Relaxed structures from a DFT study of Li on Zn's site next to N on O's site in InGaZnO4 (P2/m); Ga and Zn ordered in rows, on the O site with 2 Ga and 2 Zn at a mean 2.03 Å

They can include metastable forms, forms that only their symmetry keeps from distorting, and reference structures, such as a clean host or a free molecule. Many lattices were held, and may come from another functional. Learned potentials proposed many of the starting structures, and made any amorphous part.

A supercell with the defect (24 Ga, 24 In, 1 Li, 1 N, 95 O and 23 Zn atoms, charge -1, net moment 1 μB), relaxed in HSE06:
168
Lattice="-6.6269 -7.6318 8.5523 -6.6422 7.5823 -8.6074 -3.3892 -9.5682 -8.6349" pbc="T T T"
N -9.972 -1.952 -14.833
O -13.351 -5.806 -12.825
O -6.702 -5.782 -12.797
O -8.342 -2.931 -12.788
O -10.005 -0.05 -12.787
O -10.001 -5.776 -12.693
O -11.658 -2.924 -12.69
O -8.312 2.817 -12.664
In -11.679 -4.835 -11.707
In -8.358 -4.822 -11.689
In -10.006 -1.971 -11.696
In -6.694 -1.966 -11.676
In -8.343 0.894 -11.676
O -11.702 -6.752 -10.7
O -6.713 -3.881 -10.664
O -8.364 -1.023 -10.669
O -8.363 -6.728 -10.563
O -10.01 -3.878 -10.563
Zn -5.009 -6.752 -8.673
Zn -11.681 -6.747 -8.713
Zn -6.684 -3.869 -8.683
Zn -8.338 -1.006 -8.69
Ga -13.381 -9.622 -8.642
Ga -8.363 -6.742 -8.621
Ga -10.018 -3.883 -8.627
Ga -5.033 -1.001 -8.596
Ga -6.683 1.864 -8.595
O -13.391 -7.734 -8.442
O -6.757 -7.714 -8.413
O -8.407 -4.856 -8.413
O -10.054 -2 -8.416
O -6.721 3.743 -8.389
O -9.968 -7.66 -8.322
O -11.615 -4.807 -8.32
O -4.982 -4.787 -8.293
O -6.631 -1.926 -8.292
O -8.278 0.93 -8.295
O -13.343 -9.629 -6.472
O -15.008 -6.747 -6.473
O -8.39 -6.748 -6.456
O -10.038 -3.89 -6.457
O -11.687 -1.037 -6.467
O -9.954 -9.552 -6.358
O -6.759 -9.603 -6.441
O -11.597 -6.698 -6.36
O -3.405 -3.857 -6.431
O -13.244 -3.842 -6.37
O -5.05 -1.01 -6.433
O -6.701 1.845 -6.436
O -8.357 4.682 -6.417
O -4.976 -6.651 -6.319
O -6.618 -3.812 -6.335
O -8.265 -0.961 -6.335
O -9.913 1.888 -6.341
O -4.909 4.75 -6.296
Ga -14.961 -10.554 -6.241
Ga -8.344 -10.527 -6.16
Ga -9.988 -7.671 -6.16
Ga -3.352 -7.631 -6.182
Ga -11.636 -4.818 -6.163
Zn -11.661 -10.551 -6.092
Zn -5.023 -10.511 -6.133
Zn -13.322 -7.695 -6.1
Zn -6.675 -7.67 -6.074
Zn -8.333 -4.812 -6.071
Ga -5.004 -4.783 -6.134
Zn -9.984 -1.953 -6.063
Ga -6.652 -1.931 -6.135
Ga -8.299 0.923 -6.135
Zn -3.342 -1.924 -6.033
Zn -4.996 0.929 -6.046
Zn -6.641 3.791 -6.049
O -8.358 -10.539 -4.213
O -9.997 -7.677 -4.217
O -11.645 -4.823 -4.221
O -5.011 -4.782 -4.188
O -13.295 -1.977 -4.227
O -6.661 -1.936 -4.194
O -8.306 0.916 -4.195
O -9.995 -13.397 -4.099
O -11.636 -10.537 -4.103
O -13.287 -7.673 -4.108
O -6.66 -7.645 -4.082
O -8.307 -4.791 -4.084
O -9.962 -1.933 -4.079
O -3.31 -1.904 -4.051
O -11.589 0.921 -4.089
O -4.969 0.945 -4.063
In -11.668 -12.455 -3.103
In -8.354 -12.441 -3.092
In -9.999 -9.583 -3.097
In -6.681 -9.571 -3.098
In -11.65 -6.726 -3.101
In -8.33 -6.713 -3.087
In -5.008 -6.7 -3.082
In -13.298 -3.868 -3.101
In -9.982 -3.854 -3.086
In -6.661 -3.843 -3.073
In -3.341 -3.827 -3.057
In -11.642 -0.995 -3.062
In -8.315 -0.988 -3.072
In -4.991 -0.973 -3.062
In -9.959 1.863 -3.069
In -6.64 1.879 -3.061
In -1.664 -0.96 -3.013
In -3.322 1.887 -3.045
O -11.701 -14.365 -2.109
O -6.71 -11.488 -2.089
O -8.354 -8.634 -2.091
O -10.006 -5.777 -2.093
O -3.372 -5.744 -2.06
O -11.653 -2.929 -2.089
O -5.021 -2.891 -2.064
O -6.669 -0.039 -2.067
O -8.351 -14.337 -1.978
O -10.003 -11.486 -1.979
O -11.652 -8.631 -1.983
O -5.016 -8.606 -1.957
O -13.301 -5.775 -1.985
O -6.662 -5.75 -1.96
O -8.311 -2.896 -1.963
O -9.954 -0.04 -1.956
O -1.681 -2.882 -1.934
O -3.342 -0.01 -1.935
Zn -6.685 -11.477 -0.105
Zn -8.329 -8.616 -0.105
Zn -9.98 -5.751 -0.106
Zn -3.343 -5.729 -0.077
Zn -11.639 -2.86 -0.099
Zn -4.99 -2.877 -0.077
Zn -6.642 -0.03 -0.08
Ga -8.381 -14.364 -0.032
Ga -10.011 -11.494 -0.037
Ga -5.025 -8.611 -0.019
Ga -6.673 -5.754 -0.016
Ga -8.323 -2.898 -0.017
Ga -1.69 -2.848 0.016
Ga -3.316 -0.036 0.014
O -8.401 -12.463 0.159
O -10.049 -9.606 0.158
O -11.699 -6.749 0.159
O -5.062 -6.727 0.185
O -6.71 -3.872 0.179
O -8.356 -1.019 0.18
O -1.736 -0.997 0.207
O -9.953 -15.287 0.283
O -6.622 -9.536 0.282
O -8.273 -6.677 0.276
O -9.923 -3.816 0.276
O -3.287 -3.797 0.313
O -11.578 -0.951 0.307
O -4.938 -0.943 0.314
O -6.693 -5.769 2.138
O -8.333 -2.92 2.147
O -8.252 -8.57 2.232
O -9.902 -5.719 2.232
O -4.924 -2.842 2.275
Ga -9.934 -3.839 2.446
Zn -8.322 -12.408 2.51
Ga -6.641 -9.544 2.45
Ga -8.291 -6.69 2.453
Zn -4.986 -6.685 2.543
Ga -3.308 -3.812 2.473
Zn -6.633 -3.837 2.553
O -8.31 -6.689 4.381
In -6.631 -5.751 5.55
O -6.659 -7.652 6.496
Li -6.637 -7.635 8.39
